Relaxed surfaces of KCaAg8Au2 (Pmmm)

Miller indices refer to the conventional cell with roughly a = 4.5 Å, b = 5.6 Å, c = 9.7 Å. A slab's termination, or an adsorbate's site, needn't be the most stable one. Unless it was free, the lattice is the bulk crystal's, which may come from another functional.

A (001) slab (16 Ag, 4 Au, 2 Ca and 2 K atoms), relaxed in PBEsol with the first 12 atoms held:
24
Lattice="4.5478 0 0 0 5.5632 0 0 0 33.3567" pbc="T T F"
Au 0 0 12.553
Ag 2.274 1.414 13.355
Ag 2.274 4.149 13.355
Ag 0 2.782 14.165
K 0 0 15.84
Ag 2.274 2.782 15.84
Ag 0 2.782 17.516
Ag 2.274 1.414 18.326
Ag 2.274 4.149 18.326
Au 0 0 19.128
Ag 2.274 0 20.709
Ca 0 2.782 20.709
Ag 0 2.782 8.007
Ag 2.274 1.42 8.616
Ag 2.274 4.143 8.616
Au 0 0 9.302
Ag 2.274 0 10.974
Ca 0 2.782 10.976
Au 0 0 22.322
Ag 2.274 1.402 23.094
Ag 2.274 4.161 23.094
Ag 0 2.782 23.868
Ag 2.274 2.782 25.497
K 0 0 25.789

A (001) slab (32 Ag, 8 Au, 4 Ca and 4 K atoms), relaxed in PBEsol:
48
Lattice="7.1856 0 0 1.4288 7.0421 0 0 0 35.0325" pbc="T T F"
K 0 0 7.774
Ag 3.593 0 7.919
Ag 2.254 1.857 9.564
Ag 6.36 5.185 9.564
Ag 4.712 0.831 10.257
Ag 6.894 2.615 10.298
Ag 1.72 4.427 10.298
Ag 3.903 6.211 10.257
Au 4.307 3.521 10.891
Au 0 0 11.138
Ag 5.651 1.785 12.646
Ag 2.964 5.257 12.646
Ca 2.177 1.802 12.656
Ca 6.437 5.24 12.656
Au 0 0 14.139
Au 4.307 3.521 14.301
Ag 6.86 2.635 14.998
Ag 1.754 4.407 14.998
Ag 4.675 0.848 15.064
Ag 3.939 6.194 15.064
Ag 2.185 1.789 15.839
Ag 6.429 5.254 15.839
K 0 0 17.459
Ag 3.593 0 17.535
Ag 0.714 3.521 17.498
K 4.307 3.521 17.573
Ag 2.122 1.732 19.194
Ag 6.493 5.31 19.194
Ag 4.633 0.886 20.034
Ag 6.818 2.673 19.969
Ag 1.797 4.369 19.969
Ag 3.982 6.156 20.034
Au 0 0 20.731
Au 4.307 3.521 20.893
Ca 2.13 1.719 22.376
Ag 5.842 1.736 22.387
Ag 2.772 5.306 22.387
Ca 6.485 5.323 22.376
Au 4.307 3.521 23.894
Au 0 0 24.142
Ag 4.599 0.906 24.735
Ag 4.016 6.136 24.735
Ag 6.781 2.69 24.776
Ag 1.833 4.352 24.776
Ag 2.053 1.664 25.469
Ag 6.561 5.378 25.469
Ag 0.714 3.521 27.114
K 4.307 3.521 27.258

A (010) slab (16 Ag, 4 Au, 2 Ca and 2 K atoms), relaxed in PBEsol with the first 12 atoms held:
24
Lattice="4.5478 0 0 0 9.7362 0 0 0 25.2727" pbc="T T F"
Ag 2.274 2.486 10.516
Ag 2.274 7.25 10.516
K 0 0 11.929
Au 0 3.287 11.929
Ag 2.274 4.868 11.929
Au 0 6.449 11.929
Ag 2.274 2.486 13.343
Ag 2.274 7.25 13.343
Ag 2.274 0 14.711
Ag 0 1.676 14.711
Ca 0 4.868 14.711
Ag 0 8.06 14.711
Ag 2.274 3.415 7.986
Ag 2.274 6.321 7.986
Ag 0 1.685 9.046
Ag 0 8.051 9.046
Ag 2.274 0 9.078
Ca 0 4.868 9.44
Ag 2.274 2.398 16.125
Ag 2.274 7.339 16.125
Au 0 3.394 17.218
Au 0 6.342 17.218
Ag 2.274 4.868 17.403
K 0 0 17.688

A (011) slab (24 Ag, 6 Au, 3 Ca and 3 K atoms), relaxed in PBEsol with the first 12 atoms held:
36
Lattice="4.5478 0 0 0 11.2136 0 0 0 28.4729" pbc="T T F"
Ag 2.274 2.66 12.622
K 0 5.52 12.616
Ag 2.274 8.38 12.61
Ca 0 11.127 12.616
Au 0 2.666 14.247
Ag 0 8.355 14.2
Ag 2.274 1.293 15.031
Ag 2.274 6.9 15.031
Ag 2.274 9.737 14.986
Ag 2.274 4.063 15.077
Au 0 11.134 15.816
Ag 0 5.445 15.863
K 0 2.698 7.478
Ag 2.274 5.845 7.744
Ag 2.274 10.903 7.793
Ca 0 8.448 8.138
Ag 0 5.551 9.317
Au 0 11.195 9.4
Ag 2.274 1.361 10.149
Ag 2.274 4.137 10.09
Ag 2.274 6.983 10.185
Ag 2.274 9.782 10.256
Ag 0 2.714 10.939
Au 0 8.386 11.08
Ca 0 2.648 17.382
K 0 8.287 17.426
Ag 2.274 5.432 17.458
Ag 2.274 11.13 17.465
Au 0 5.432 19.127
Ag 0 11.071 19.194
Ag 2.274 4.036 19.836
Ag 2.274 1.256 19.856
Ag 2.274 6.86 19.881
Ag 2.274 9.632 19.873
Au 0 2.65 20.243
Ag 0 8.23 20.494

A (120) slab (40 Ag, 10 Au, 5 Ca and 5 K atoms), relaxed in PBEsol with the first 14 atoms held:
60
Lattice="9.7362 0 0 0 10.6621 0 0 0 27.4247" pbc="T T F"
Ag 4.868 2.917 12.526
Ag 0 8.248 12.526
Ag 2.486 2.179 13.732
Ag 7.25 2.179 13.732
K 0 4.857 13.712
Au 3.287 4.857 13.712
Au 6.449 4.857 13.712
Ag 2.486 7.534 13.693
Ag 7.25 7.534 13.693
Ag 1.676 10.188 13.712
Ca 4.868 10.188 13.712
Ag 8.06 10.188 13.712
Ag 0 1.465 14.899
Ag 4.868 6.796 14.899
Ag 0 0.524 8.041
K 0 7.721 8.429
Ag 1.726 2.418 8.963
Ag 8.01 2.418 8.963
Ag 2.698 5.026 9.036
Ag 7.039 5.026 9.036
Ag 2.447 10.4 8.957
Ag 7.289 10.4 8.957
Au 3.448 7.6 9.181
Au 6.288 7.6 9.181
Ca 4.868 2.442 9.329
Ag 0 4.392 10.004
Ag 4.868 9.767 10.132
Ag 1.59 6.349 11.235
Ag 8.146 6.349 11.235
K 0 0.982 11.321
Ag 2.441 3.664 11.345
Ag 7.295 3.664 11.345
Au 3.264 0.954 11.388
Au 6.473 0.954 11.388
Ca 4.868 6.23 11.442
Ag 2.469 8.967 11.36
Ag 7.267 8.967 11.36
Au 3.292 8.758 16.049
Au 6.444 8.758 16.049
Ag 2.433 0.744 16.062
Ag 7.303 0.744 16.062
Ca 4.868 3.494 16.071
Ag 2.438 6.059 16.08
Ag 7.298 6.059 16.08
K 0 8.803 16.099
Ag 1.572 3.374 16.18
Ag 8.164 3.374 16.18
Ag 4.868 0.082 17.205
Ag 0 5.387 17.346
Ca 4.868 7.179 18.144
Au 3.299 2.097 18.285
Au 6.438 2.097 18.285
Ag 1.632 7.402 18.419
Ag 8.104 7.402 18.419
Ag 2.545 9.963 18.449
Ag 7.191 9.963 18.449
Ag 2.45 4.731 18.452
Ag 7.286 4.731 18.452
K 0 1.889 18.986
Ag 4.868 4.09 19.308
